Relaxed structures: I4/mcm RbN3(001) on P-4m2 CdZnTe2(001) [zincblende (100)]

1 cell of RbN3(001) on 2 of CdZnTe2(001), with [100] along [110]; the film is strained by +0.2% and +0.2% in the plane and +0.1% along its normal. The learned potential PET-MAD placed the film on the substrate, for up to three pairs of terminations. DFT then relaxed up to 6 Å on each side of the interface, with the rest of the substrate held and the rest of the film rigid, and the same atoms of each slab alone.

The interface (8 Cd, 30 N, 10 Rb, 16 Te and 8 Zn atoms), relaxed in r2SCAN+rVV10:
72
Lattice="4.4305 4.4305 0 -4.4305 4.4305 0 0 0 57.6" pbc="T T F"
Zn 2.218 2.222 7.253
Te -2.206 4.206 7.255
Te 2.222 4.668 7.258
Cd -4.42 4.427 9.036
Cd 0.008 4.429 9.039
Te 0.008 2.212 10.78
Te -0.007 6.645 10.782
Zn -2.215 2.215 12.231
Zn 2.215 2.215 12.231
Te -2.215 4.431 13.694
Te 2.215 4.431 13.694
Cd 0 0 15.421
Cd 0 4.431 15.421
Te 0 2.215 17.148
Te 0 6.646 17.148
Zn -2.215 2.215 18.611
Zn 2.215 2.215 18.611
Te -2.215 4.431 20.074
Te 2.215 4.431 20.074
Cd 0 0 21.802
Cd 0 4.431 21.802
Te 0 2.215 23.529
Te 0 6.646 23.529
Zn -2.215 2.215 24.992
Zn 2.215 2.215 24.992
Te 2.231 4.426 26.445
Te -2.232 4.428 26.465
Cd 0.016 4.288 28.141
Cd -0.014 0.023 28.215
Te -0.159 6.559 29.814
Te 0.079 2.2 30.06
Zn -2.313 2.493 30.84
Rb 2.566 3.903 32.219
N 1.905 6.832 32.876
N 0.862 6.663 33.43
N 0.26 0.748 33.909
N 0.459 1.897 34.048
N -0.131 6.5 34.007
N 0.664 3.047 34.191
Rb -1.696 4.278 35.462
Rb 2.749 4.191 35.834
N -0.665 2.015 37.468
N 0.512 2.01 37.497
N 1.688 2.005 37.528
N 0.546 5.267 37.539
N 0.534 6.444 37.54
N 0.522 7.621 37.538
Rb -1.679 4.223 39.305
Rb 2.748 4.222 39.414
N 0.723 0.839 41.201
N 0.533 2.005 41.202
N 0.344 3.171 41.203
N -0.625 6.248 41.203
N 0.541 6.438 41.201
N 1.707 6.628 41.198
Rb 2.751 4.223 42.988
Rb -1.682 4.222 43.097
N -0.625 1.817 44.886
N 0.541 2.007 44.884
N 1.707 2.198 44.881
N 0.723 5.27 44.884
N 0.533 6.435 44.885
N 0.344 7.601 44.886
Rb 2.745 4.225 46.726
Rb -1.687 4.237 46.925
N 1.689 6.384 48.618
N 0.443 0.843 48.667
N 0.517 2.016 48.665
N 0.59 3.189 48.663
N -0.656 6.521 48.713
N 0.517 6.454 48.666
Rb 2.714 4.262 50.272

The strained slab of I4/mcm RbN3(001) alone (30 N and 10 Rb atoms), relaxed in r2SCAN+rVV10:
40
Lattice="4.4305 4.4305 0 -4.4305 4.4305 0 0 0 32" pbc="T T F"
Rb 2.731 4.221 7.019
N 0.431 0.827 8.584
N 0.522 2.001 8.59
N 0.612 3.174 8.592
N 1.696 6.343 8.598
N 0.523 6.433 8.591
N -0.651 6.524 8.58
Rb -1.692 4.22 10.286
Rb 2.739 4.216 10.554
N -0.65 1.988 12.289
N 0.527 2 12.29
N 1.704 2.013 12.291
N 0.539 5.253 12.295
N 0.526 6.43 12.291
N 0.512 7.608 12.287
Rb -1.69 4.213 14.09
Rb 2.737 4.213 14.198
N 0.712 0.83 15.986
N 0.522 1.995 15.987
N 0.333 3.161 15.988
N -0.636 6.239 15.988
N 0.53 6.428 15.986
N 1.695 6.619 15.982
Rb 2.74 4.213 17.773
Rb -1.693 4.213 17.881
N -0.636 1.808 19.671
N 0.53 1.998 19.669
N 1.695 2.189 19.665
N 0.712 5.26 19.669
N 0.522 6.426 19.67
N 0.333 7.592 19.671
Rb 2.734 4.215 21.51
Rb -1.698 4.228 21.71
N 0.506 2.007 23.45
N 0.579 3.18 23.448
N 1.678 6.375 23.403
N 0.432 0.834 23.452
N 0.506 6.445 23.451
N -0.667 6.512 23.498
Rb 2.703 4.253 25.056

The interface (8 Cd, 30 N, 10 Rb, 16 Te and 8 Zn atoms), relaxed in r2SCAN+rVV10:
72
Lattice="4.4305 4.4305 0 -4.4305 4.4305 0 0 0 57.6" pbc="T T F"
Zn 2.218 2.222 7.187
Te -2.206 4.206 7.188
Te 2.222 4.668 7.192
Cd -4.42 4.427 8.97
Cd 0.008 4.429 8.973
Te 0.008 2.212 10.714
Te -0.007 6.645 10.715
Zn -2.215 2.215 12.164
Zn 2.215 2.215 12.164
Te -2.215 4.431 13.627
Te 2.215 4.431 13.627
Cd 0 0 15.355
Cd 0 4.431 15.355
Te 0 2.215 17.082
Te 0 6.646 17.082
Zn -2.215 2.215 18.545
Zn 2.215 2.215 18.545
Te -2.215 4.431 20.008
Te 2.215 4.431 20.008
Cd 0 0 21.735
Cd 0 4.431 21.735
Te 0 2.215 23.463
Te 0 6.646 23.463
Zn -2.215 2.215 24.925
Zn 2.215 2.215 24.925
Te -2.215 4.428 26.382
Te 2.216 4.442 26.398
Cd -4.41 4.444 28.125
Cd -0.02 4.444 28.125
Te 0.216 2.246 29.887
Te -0.215 6.676 29.889
Zn 2.216 6.294 30.35
N 2.221 5.338 32.201
N 2.211 4.194 32.522
N 2.2 3.092 32.881
Rb 0.05 1.549 33.901
Rb -0.058 5.984 33.882
N -2.24 2.603 35.71
N -2.217 3.78 35.741
N 1.039 3.849 35.816
N 2.215 3.821 35.82
N 3.392 3.793 35.816
N -2.194 4.957 35.765
Rb 0.001 1.608 37.584
Rb -0.003 6.035 37.664
N 2.024 2.662 39.467
N -1.054 3.63 39.468
N -2.22 3.819 39.467
N 2.213 3.827 39.466
N -3.385 4.01 39.466
N 2.404 4.993 39.462
Rb -0.002 6.037 41.253
Rb -0.002 1.604 41.361
N -2.217 3.827 43.149
N 2.211 3.819 43.15
N 1.045 4.01 43.148
N -2.026 4.993 43.145
N -2.407 2.662 43.15
N 3.377 3.63 43.151
Rb -0.002 1.607 44.936
Rb -0.002 6.034 45.044
N -2.223 3.823 46.833
N -1.048 3.794 46.837
N -3.398 3.853 46.84
N 2.188 2.651 46.903
N 2.214 3.826 46.906
N 2.241 5 46.902
Rb -0.002 6.039 48.73
Rb -0.005 1.609 48.75
N 1.092 3.841 50.217
N 2.267 3.822 50.266
N 3.443 3.804 50.308

The strained slab of I4/mcm RbN3(001) alone (30 N and 10 Rb atoms), relaxed in r2SCAN+rVV10:
40
Lattice="4.4305 4.4305 0 -4.4305 4.4305 0 0 0 32" pbc="T T F"
N 2.233 5.09 7.05
N 2.208 2.738 7.149
N 2.221 3.914 7.097
Rb 0.014 1.615 8.586
Rb -0.003 6.045 8.563
N 2.222 3.831 10.428
N 3.399 3.808 10.43
N 1.045 3.853 10.431
N -2.237 2.644 10.477
N -2.21 3.821 10.476
N -2.184 4.998 10.466
Rb 0.01 1.61 12.273
Rb 0.002 6.039 12.341
N 2.033 2.661 14.19
N -1.044 3.63 14.19
N -2.21 3.819 14.189
N 2.223 3.827 14.188
N -3.376 4.009 14.188
N 2.413 4.992 14.184
Rb 0.008 6.037 15.975
Rb 0.007 1.604 16.084
N -2.398 2.661 17.873
N 3.386 3.63 17.873
N -2.208 3.827 17.871
N 2.22 3.819 17.872
N 1.055 4.009 17.871
N -2.017 4.992 17.867
Rb 0.008 1.607 19.658
Rb 0.007 6.034 19.767
N 2.197 2.65 21.625
N -2.214 3.822 21.555
N -1.038 3.794 21.559
N 2.223 3.825 21.628
N -3.389 3.852 21.562
N 2.251 5 21.624
Rb 0.004 1.608 23.473
Rb 0.007 6.038 23.452
N 1.101 3.841 24.94
N 2.277 3.822 24.988
N 3.452 3.803 25.03
